Relaxed surfaces of BaCoPd4 (P-6m2)

Miller indices refer to the conventional cell with roughly a = 5.5 Å, c = 4.1 Å. A slab's termination, or an adsorbate's site, needn't be the most stable one. Unless it was free, the lattice is the bulk crystal's, which may come from another functional.

A (10-10) slab (8 Ba, 8 Co and 32 Pd atoms, net moment 0.4 μB), relaxed in PBEsol with the first 28 atoms held:
48
Lattice="6.9029 0 0 1.8667 6.6458 0 0 0 34.8474" pbc="T T F"
Ba 2.192 1.661 12.693
Pd 5.644 1.661 12.651
Pd 3.126 4.984 12.651
Ba 6.577 4.984 12.693
Pd 0 0 14.278
Pd 4.385 3.323 14.278
Pd 4.513 0.805 15.091
Pd 6.775 2.518 15.091
Pd 1.995 4.128 15.091
Pd 4.256 5.841 15.091
Co 2.192 1.661 15.885
Co 6.577 4.984 15.885
Ba 0 0 17.445
Pd 3.451 0 17.403
Pd 0.933 3.323 17.403
Ba 4.385 3.323 17.445
Pd 2.192 1.661 19.029
Pd 6.577 4.984 19.029
Pd 4.582 0.857 19.842
Pd 6.706 2.466 19.842
Pd 2.064 4.18 19.842
Pd 4.187 5.789 19.842
Co 0 0 20.636
Co 4.385 3.323 20.636
Ba 2.192 1.661 22.196
Pd 5.644 1.661 22.154
Pd 3.126 4.984 22.154
Ba 6.577 4.984 22.196
Pd 3.451 0 8.069
Ba 0 0 8.184
Pd 2.468 1.909 9.553
Pd 6.302 4.737 9.553
Pd 4.69 0.713 10.347
Pd 4.079 5.933 10.347
Pd 6.863 2.335 10.367
Pd 1.906 4.311 10.367
Co 4.385 3.323 10.617
Co 0 0 11.348
Pd 4.385 3.323 23.64
Pd 0 0 24.19
Pd 6.693 2.613 24.548
Pd 2.077 4.033 24.548
Pd 4.399 0.896 24.647
Pd 4.37 5.75 24.647
Co 1.905 1.472 25.252
Co 6.864 5.174 25.252
Ba 4.385 3.323 26.717
Pd 0.933 3.323 26.774

A (10-10) slab (4 Ba, 4 Co and 16 Pd atoms, net moment 0.3 μB), relaxed in PBEsol with the first 12 atoms held:
24
Lattice="4.1692 0 0 0 5.5016 0 0 0 33.2878" pbc="T T F"
Pd 2.085 0 12.651
Ba 0 2.751 12.693
Pd 0 0 14.278
Pd 2.085 1.419 15.091
Pd 2.085 4.083 15.091
Co 0 2.751 15.885
Ba 0 0 17.445
Pd 2.085 2.751 17.403
Pd 0 2.751 19.029
Pd 2.085 1.332 19.842
Pd 2.085 4.169 19.842
Co 0 0 20.636
Ba 0 0 8.002
Pd 2.085 2.751 7.956
Pd 0 2.751 9.518
Pd 2.085 1.327 10.334
Pd 2.085 4.175 10.334
Co 0 0 11.142
Ba 0 2.751 22.131
Pd 2.085 0 22.174
Pd 0 0 23.981
Pd 2.085 1.447 24.542
Pd 2.085 4.054 24.542
Co 0 2.751 25.084

A (11-21) slab (10 Ba, 10 Co and 40 Pd atoms), relaxed in PBEsol with the first 14 atoms held:
60
Lattice="9.5027 0 0 0 9.9899 0 0 0 27.2804" pbc="T T F"
Pd 9.456 0.225 12.492
Pd 4.705 5.22 12.492
Pd 1.58 1.965 13.64
Ba 4.747 1.965 13.64
Co 7.939 1.965 13.64
Pd 2.393 4.486 13.604
Co 3.187 6.96 13.64
Pd 6.331 6.96 13.64
Ba 9.498 6.96 13.64
Pd 7.144 9.481 13.604
Pd 7.144 4.439 13.676
Pd 2.393 9.434 13.676
Pd 9.456 3.705 14.788
Pd 4.705 8.7 14.788
Pd 4.686 8.27 8.275
Ba 4.639 5.019 8.825
Ba 0.06 0.041 8.851
Pd 1.124 4.851 9.015
Pd 2.32 7.374 9.01
Pd 7.311 2.528 9.076
Pd 7.064 7.288 9.081
Pd 2.388 2.519 9.202
Pd 6.563 9.874 9.192
Co 8.045 4.923 9.297
Co 3.146 9.87 9.306
Pd 4.778 1.68 10.057
Pd 9.44 6.856 10.239
Pd 6.241 3.605 11.172
Pd 1.674 8.556 11.245
Co 7.858 8.627 11.16
Co 3.335 3.486 11.311
Pd 2.377 5.896 11.303
Pd 2.476 1.062 11.386
Pd 7.157 1.1 11.44
Pd 7.182 6.046 11.383
Ba 4.777 8.462 11.425
Ba 0.043 3.469 11.455
Ba 4.794 5.456 15.826
Pd 2.405 7.825 15.84
Ba 0.025 0.463 15.855
Pd 2.431 2.879 15.898
Pd 7.227 7.863 15.895
Pd 6.426 0.369 16.035
Pd 7.128 3.029 15.977
Co 8.086 5.44 15.969
Co 3.106 0.298 16.121
Pd 1.489 5.32 16.108
Pd 4.689 2.069 17.042
Pd 0.026 7.245 17.224
Co 3.294 4.002 17.984
Co 7.897 9.045 17.974
Pd 7.139 6.406 18.078
Pd 1.812 9.041 18.088
Pd 2.313 1.637 18.2
Pd 2.56 6.397 18.204
Pd 7.072 1.551 18.271
Pd 5.876 4.073 18.266
Ba 4.812 8.885 18.43
Ba 9.39 3.907 18.455
Pd 9.437 0.655 19.005

A (10-11) slab (8 Ba, 8 Co and 32 Pd atoms, net moment 0.4 μB), relaxed in PBEsol with the first 20 atoms held:
48
Lattice="6.9029 0 0 2.5181 10.0669 0 0 0 28.3466" pbc="T T F"
Pd 2.192 0.943 12.074
Pd 6.903 5.976 12.074
Pd 6.706 1.445 13.102
Ba 2.192 3.932 13.12
Pd 5.644 3.893 13.106
Pd 4.513 6.478 13.102
Pd 3.451 8.926 13.106
Ba 6.903 8.966 13.12
Co 4.385 1.912 14.173
Co 2.192 6.945 14.173
Pd 2.064 0.879 14.72
Pd 6.775 5.913 14.72
Pd 4.385 4.88 15.211
Pd 9.095 9.913 15.211
Pd 4.187 0.348 16.239
Pd 3.126 2.796 16.243
Pd 1.995 5.382 16.239
Pd 7.836 7.83 16.243
Ba 6.577 2.836 16.256
Ba 4.385 7.869 16.256
Co 7.166 9.064 8.179
Pd 4.68 1.596 8.632
Pd 4.784 8.084 8.636
Pd 2.25 7.368 8.676
Pd 6.918 2.988 8.788
Ba 4.622 4.973 9.72
Pd 1.302 5.049 9.93
Ba 0.095 0.064 9.968
Pd 2.409 2.542 9.952
Pd 6.968 7.506 10.045
Pd 5.959 9.972 10.116
Co 4.721 7.975 11.086
Co 6.997 3.105 11.168
Pd 4.653 2.007 11.446
Pd 2.416 7.038 11.465
Co 6.588 5.796 17.255
Co 1.957 0.868 17.414
Pd 9.024 9.866 17.717
Pd 4.193 4.825 17.84
Pd 1.798 3.692 18.327
Pd 6.707 9.046 18.661
Pd 5.374 6.834 19.155
Pd 6.355 4.29 19.275
Pd 4.157 9.3 19.329
Pd 0.456 1.701 19.368
Ba 1.984 6.637 19.395
Ba 4.033 2.023 19.556
Co 8.662 9.705 20.06

A (20-21) slab (10 Ba, 10 Co and 40 Pd atoms, net moment 0.5 μB), relaxed in PBEsol with the first 18 atoms held:
60
Lattice="9.9899 0 0 -3.0299 10.5541 0 0 0 26.1367" pbc="T T F"
Co 6.51 1.871 11.356
Co 4.995 7.148 11.356
Ba 1.515 3.275 12.035
Ba 0 8.552 12.035
Pd 6.51 4.702 12.724
Pd 4.995 9.979 12.724
Pd 5.504 0.172 13.045
Pd 3.989 5.449 13.045
Pd 0.556 0.141 13.11
Pd 4.77 2.738 13.05
Pd -0.959 5.418 13.11
Pd 3.255 8.015 13.05
Co 3.03 0.872 13.423
Co 1.515 6.149 13.423
Ba 8.025 2.276 14.102
Ba 6.51 7.553 14.102
Pd 3.03 3.703 14.791
Pd 1.515 8.98 14.791
Ba 0.157 0.032 8.049
Pd 5.044 1.412 8.672
Pd 3.715 6.766 8.891
Pd 7.59 2.119 9.029
Pd 2.443 2.172 8.99
Pd 1.89 4.759 9
Pd 1.117 7.477 8.963
Pd 6.202 7.51 8.993
Pd 0.188 9.978 8.99
Co 0.024 3.091 9.418
Co -1.313 7.906 9.428
Ba 5.091 4.266 9.79
Ba 3.414 9.571 9.933
Pd -0.158 5.667 10.335
Pd 1.532 0.431 10.702
Pd 9.025 1.181 10.994
Pd 6.777 9.036 11.002
Pd 4.044 1.157 11.067
Pd 8.237 3.726 11.055
Pd 2.412 6.381 11.131
Pd 7.448 6.461 11.079
Pd 0.52 4.46 15.108
Pd 5.592 4.457 15.084
Pd -0.224 7.017 15.117
Pd 4.033 9.697 15.082
Pd 1.224 1.726 15.163
Pd -1.056 9.71 15.163
Co 6.457 10.379 15.443
Co 8.121 5.158 15.844
Ba 4.542 1.268 16.154
Ba 2.872 6.526 16.319
Pd -0.612 2.853 16.856
Pd -2.032 7.809 16.86
Pd 7.739 0.756 17.085
Pd 5.437 8.681 17.087
Pd 2.027 3.347 17.193
Pd 6.829 3.373 17.168
Co 4.398 4.073 17.173
Pd 6.065 6.003 17.162
Pd 0.517 8.767 17.195
Co 2.954 9.418 17.241
Ba 0.866 0.23 18.121

A (11-20) slab (4 Ba, 4 Co and 16 Pd atoms), relaxed in PBEsol:
24
Lattice="4.1692 0 0 0 9.5027 0 0 0 26.7169" pbc="T T F"
Pd 2.085 7.013 8.009
Co 0 6.191 9.229
Ba 0 9.462 9.171
Pd 0 3.198 9.34
Pd 2.085 4.775 9.412
Pd 2.085 7.152 10.595
Pd 2.085 2.39 10.66
Pd 2.085 0.077 11.912
Co 0 1.615 11.857
Ba 0 4.801 12.042
Pd 0 7.987 11.99
Pd 2.085 2.353 13.325
Pd 2.085 7.096 13.388
Ba 0 0.053 14.676
Pd 0 3.236 14.727
Pd 2.085 4.829 14.814
Co 0 6.369 14.858
Pd 2.085 2.395 16.119
Pd 2.085 7.15 16.051
Pd 2.085 0.024 17.314
Pd 0 7.95 17.375
Co 0 1.438 17.489
Ba 0 4.712 17.545
Pd 2.085 2.266 18.707

A (21-30) slab (12 Ba, 12 Co and 48 Pd atoms, net moment 0.7 μB), relaxed in PBEsol with the first 28 atoms held:
72
Lattice="8.3385 0 0 0 14.5387 0 0 0 26.6196" pbc="T T F"
Pd 2.085 1.089 11.496
Pd 6.254 1.089 11.496
Ba 0 8.33 11.528
Ba 4.169 8.33 11.528
Co 0 11.432 12.145
Co 4.169 11.432 12.145
Pd 2.085 12.959 12.415
Pd 6.254 12.959 12.415
Pd 2.085 5.755 12.471
Pd 6.254 5.755 12.471
Pd 0 0.026 12.727
Pd 4.169 0.026 12.727
Ba 0 3.143 13.326
Ba 4.169 3.143 13.326
Pd 2.085 10.44 13.294
Pd 6.254 10.44 13.294
Co 0 6.244 13.943
Co 4.169 6.244 13.943
Pd 2.085 7.772 14.213
Pd 6.254 7.772 14.213
Pd 2.085 0.568 14.269
Pd 6.254 0.568 14.269
Pd 0 9.377 14.525
Pd 4.169 9.377 14.525
Pd 2.085 5.252 15.092
Pd 6.254 5.252 15.092
Ba 0 12.494 15.124
Ba 4.169 12.494 15.124
Ba 4.179 4.248 8.061
Pd 6.233 11.393 8.093
Co 4.157 7.676 8.655
Co 8.326 7.06 8.827
Pd 2.202 1.618 8.941
Pd 6.135 1.609 8.938
Pd 1.871 8.748 8.942
Pd 6.459 8.758 8.87
Pd 4.13 10.13 8.988
Pd 0.031 10.573 9.348
Pd 2.286 6.287 9.666
Pd 6.046 6.309 9.676
Ba 4.192 13.5 9.671
Ba 8.302 13.568 9.668
Co 0 2.132 10.265
Co 4.169 2.213 10.446
Pd 1.985 3.639 10.616
Pd 6.35 3.635 10.612
Pd 8.335 5.359 10.665
Pd 2.223 10.938 10.669
Pd 6.127 10.936 10.693
Pd 4.169 5.03 11.002
Co 0.005 1 15.53
Pd 6.39 2.548 16.044
Pd 1.951 2.559 16.038
Pd 2.039 9.898 16.015
Pd 6.304 9.815 16.141
Co 4.175 1.179 16.178
Pd 4.171 3.894 16.257
Pd -0.001 4.315 16.409
Pd 1.897 0.026 16.881
Pd 6.469 0.005 16.871
Ba 4.135 7.179 16.969
Ba 0.02 7.335 17.018
Co 4.146 10.373 17.318
Co 0.031 10.702 17.548
Pd 2.193 4.738 17.736
Pd 6.145 4.727 17.736
Pd 6.063 11.911 17.676
Pd 2.304 12.014 17.681
Pd 4.195 13.847 17.903
Pd 8.332 13.162 18.139
Ba -0.001 2.024 18.54
Pd 2.066 9.537 18.568

A (21-31) slab (14 Ba, 14 Co and 56 Pd atoms), relaxed in PBEsol with the first 32 atoms held:
84
Lattice="10.3771 0 0 -5.0253 12.7066 0 0 0 27.0607" pbc="T T F"
Pd 3.471 1.043 11.75
Pd 6.147 7.396 11.75
Ba 8.698 1.058 11.757
Pd -0.321 4.224 11.8
Ba 0.997 7.411 11.757
Pd 2.355 10.577 11.8
Co 1.244 2.214 12.312
Co 3.92 8.567 12.312
Pd 4.03 5.982 12.548
Pd -3.671 12.335 12.548
Pd 4.123 3.352 12.859
Pd -3.578 9.706 12.859
Pd 1.796 4.484 13.403
Ba 7.023 4.499 13.41
Pd 4.472 10.837 13.403
Ba -0.678 10.853 13.41
Pd 5.705 1.312 13.453
Pd -1.996 7.665 13.453
Co -0.431 5.655 13.965
Co 2.244 12.009 13.965
Pd -0.321 3.07 14.202
Pd 2.355 9.423 14.202
Pd 10.149 0.441 14.512
Pd 2.448 6.794 14.512
Ba 2.672 1.588 15.063
Pd 7.822 1.572 15.056
Pd 4.03 4.753 15.106
Pd 0.121 7.926 15.056
Ba 5.348 7.941 15.063
Pd -3.671 11.107 15.106
Co 5.595 2.743 15.618
Co -2.107 9.097 15.618
Pd 4.343 5.652 8.232
Pd -3.358 12.006 8.232
Ba 4.578 0.437 8.373
Ba 7.254 6.79 8.373
Pd 5.811 3.515 8.472
Pd -1.89 9.868 8.472
Pd 9.592 0.378 8.561
Pd 1.891 6.732 8.561
Co 7.551 1.791 9.096
Co -0.15 8.145 9.096
Pd -0.319 5.522 9.321
Pd 2.357 11.876 9.321
Pd -0.463 2.815 9.435
Pd 2.213 9.169 9.435
Ba 2.542 3.919 9.999
Ba 5.218 10.272 9.999
Pd 1.267 0.918 10.226
Pd 7.758 4.089 10.173
Pd 3.943 7.272 10.226
Pd 0.056 10.442 10.173
Co 5.433 5.155 10.486
Co -2.268 11.509 10.486
Pd 5.692 2.556 10.89
Pd -2.009 8.909 10.89
Pd -1.867 6.325 11.238
Pd 0.809 12.678 11.238
Pd 5.719 0.165 15.9
Pd -1.983 6.519 15.9
Pd 8.562 3.846 16.277
Pd 0.861 10.199 16.277
Pd -0.247 1.765 16.663
Pd 6.196 4.949 16.701
Pd 2.429 8.118 16.663
Pd -1.506 11.303 16.701
Ba 1.108 5.107 16.787
Ba 3.784 11.461 16.787
Co 4.173 6.272 17.448
Co -3.528 12.625 17.448
Pd 4.005 3.64 17.489
Pd -3.696 9.993 17.489
Pd 3.941 0.971 17.789
Pd 6.617 7.324 17.789
Pd 1.778 2.37 18.284
Pd 4.454 8.723 18.284
Pd -2.032 5.318 18.396
Pd 0.644 11.671 18.396
Ba 6.839 2.142 18.474
Co -0.63 3.272 18.532
Ba -0.862 8.495 18.474
Co 2.046 9.625 18.532
Pd -0.223 0.847 19.095
Pd 2.453 7.2 19.095

A (30-31) slab (14 Ba, 14 Co and 56 Pd atoms, net moment 0.1 μB), relaxed in PBEsol with the first 34 atoms held:
84
Lattice="10.9804 0 0 2.7565 13.3833 0 0 0 26.1828" pbc="T T F"
Pd 1.338 2.803 11.543
Pd 4.16 2.805 11.538
Pd 6.828 2.803 11.543
Pd 9.65 2.805 11.538
Pd 2.746 0.565 11.563
Pd 8.236 0.565 11.563
Co 5.515 5.022 11.574
Co 11.005 5.022 11.574
Ba 2.753 9.488 11.563
Ba 8.243 9.488 11.563
Pd 5.495 11.419 12.35
Pd 10.985 11.419 12.35
Ba 5.486 0.001 13.046
Ba 10.977 0.001 13.046
Pd 2.746 4.462 13.046
Pd 8.236 4.462 13.046
Pd 4.16 6.702 13.021
Pd 6.828 6.7 13.027
Pd 9.65 6.702 13.021
Pd 12.319 6.7 13.027
Co 5.515 8.919 13.058
Co 11.005 8.919 13.058
Pd 2.739 1.932 13.833
Pd 8.229 1.932 13.833
Ba 5.486 3.897 14.529
Ba 10.977 3.897 14.529
Pd 2.746 8.358 14.53
Pd 8.236 8.358 14.53
Pd 4.16 10.598 14.505
Pd 6.828 10.596 14.51
Pd 9.65 10.598 14.505
Pd 12.319 10.596 14.51
Co 5.515 12.815 14.541
Co 11.005 12.815 14.541
Pd 2.741 13.141 8.072
Ba 2.756 1.517 8.613
Ba 8.269 1.503 8.617
Pd 6.922 8.247 8.632
Pd 9.563 8.26 8.679
Pd 12.403 8.301 8.683
Pd 4.074 8.438 8.746
Co 2.589 10.574 8.744
Pd 5.437 6.033 8.846
Pd 10.987 5.984 8.908
Co 8.236 10.462 8.861
Pd 10.988 3.427 9.36
Pd 5.498 3.477 9.373
Pd 10.942 10.179 9.713
Pd 5.707 10.148 9.845
Ba 2.757 5.649 10.043
Ba 8.227 5.628 10.039
Pd 6.972 12.378 10.049
Pd 4.123 12.202 10.09
Pd 9.553 12.333 10.066
Co 11.034 1.046 10.216
Pd 12.41 12.278 10.171
Co 5.518 1.091 10.257
Pd 5.502 7.628 10.929
Pd 10.989 7.657 10.933
Pd 2.757 5.769 15.237
Pd 8.237 5.765 15.239
Pd 4.103 1.082 15.94
Pd 9.536 1.092 15.964
Pd 1.423 1.193 16.013
Pd 6.864 1.151 15.972
Ba 5.464 7.803 16.01
Ba 10.963 7.79 16.008
Pd 2.794 12.261 16.024
Pd 8.281 12.273 16.039
Co 2.866 3.285 16.362
Co 8.276 3.279 16.411
Pd 2.727 9.71 16.765
Pd 8.221 9.723 16.764
Co 2.693 7.277 17.169
Co 8.188 7.296 17.152
Pd 5.389 2.937 17.3
Pd 10.807 2.936 17.378
Pd 1.382 5.1 17.396
Pd 6.865 5.155 17.421
Pd 4.116 5.236 17.455
Pd 9.595 5.242 17.454
Ba 5.491 11.947 17.516
Ba 11.02 11.916 17.513
Pd 10.958 0.413 18.13

A (21-32) slab (8 Ba, 8 Co and 32 Pd atoms, net moment 0.2 μB), relaxed in PBEsol with the first 19 atoms held:
48
Lattice="6.9029 0 0 -1.8667 11.596 0 0 0 26.2245" pbc="T T F"
Pd 4.711 10.034 11.063
Pd 3.451 7.749 11.493
Ba 0 7.784 11.517
Co 2.192 5.553 11.985
Pd -0.128 4.412 12.232
Pd 2.321 10.239 12.189
Pd 4.385 3.284 12.425
Pd 3.126 0.999 12.854
Ba 6.577 1.033 12.878
Co 0 10.399 13.346
Pd 1.995 3.489 13.55
Pd 4.582 9.257 13.593
Pd 2.192 8.13 13.786
Pd 0.933 5.845 14.216
Ba 4.385 5.879 14.24
Co -0.326 3.649 14.708
Pd -0.197 8.335 14.912
Pd 4.256 2.507 14.955
Pd 1.867 1.38 15.148
Pd 1.945 0.673 8.195
Co -0.062 2.516 8.168
Pd 4.471 1.395 8.328
Pd 0.099 7.363 8.392
Ba 2.439 9.694 8.642
Pd -0.941 9.74 8.789
Pd -0.038 4.935 9.308
Co 4.743 7.488 9.371
Pd 6.646 0.493 9.543
Pd 2.298 6.351 9.591
Ba 2.298 3.053 10.095
Pd 5.635 2.855 10.253
Co 4.389 0.655 10.665
Pd 4.577 5.402 10.771
Pd 0.219 11.225 10.782
Ba 2.237 10.715 15.512
Pd -1.341 10.674 15.689
Co 4.393 8.359 15.925
Pd 6.445 1.686 16.257
Pd 1.985 7.344 16.31
Pd -0.402 6.153 16.469
Pd 5.157 3.939 16.947
Ba 1.834 4.041 17.131
Co 4.126 1.552 17.3
Pd 4.149 6.413 17.536
Pd 1.752 0.612 17.622
Pd 3.326 8.918 18.026
Pd 4.057 11.407 17.958
Ba -0.246 8.896 18.174

A (11-22) slab (8 Ba, 8 Co and 32 Pd atoms), relaxed in PBEsol with the first 14 atoms held:
48
Lattice="6.9029 0 0 0 9.5027 0 0 0 29.0393" pbc="T T F"
Pd 6.706 2.393 12.832
Pd 6.775 7.144 12.884
Co 4.385 3.187 13.689
Pd 4.385 6.331 13.689
Pd 0.933 9.456 13.689
Ba 4.385 9.498 13.689
Pd 2.064 2.393 14.546
Pd 1.995 7.144 14.494
Pd 6.577 1.58 15.35
Pd 3.126 4.705 15.35
Ba 6.577 4.747 15.35
Co 6.577 7.939 15.35
Pd 4.187 2.393 16.155
Pd 4.256 7.144 16.207
Pd 0.009 2.471 8.237
Pd 4.73 1.045 8.607
Ba 4.584 4.58 8.647
Pd 1.303 4.708 8.94
Co 4.712 8.033 9.023
Pd 2.454 2.331 9.439
Pd 2.393 7.069 9.655
Pd 6.669 6.53 10.012
Ba 0.157 0.038 10.315
Co 0.164 3.162 10.528
Pd 3.383 9.457 10.546
Pd 4.678 2.375 11.076
Pd 4.488 7.141 11.283
Pd 5.67 4.737 11.947
Pd 2.224 1.77 12.021
Ba 2.183 4.818 12.054
Co 2.158 7.889 12.057
Ba 1.876 0.067 16.985
Co 1.901 3.137 16.982
Pd 1.835 6.521 17.018
Pd 5.292 9.488 17.093
Pd 6.474 2.39 17.757
Pd 6.284 7.126 17.963
Pd 0.676 4.705 18.493
Co 3.895 7.914 18.512
Ba 3.902 4.789 18.725
Pd 4.293 1.778 19.027
Pd 1.666 2.317 19.384
Pd 1.605 7.082 19.6
Co 6.25 3.281 20.016
Pd 2.755 9.459 20.099
Pd 6.232 5.797 20.433
Ba 6.378 9.332 20.392
Pd 4.05 7.223 20.802
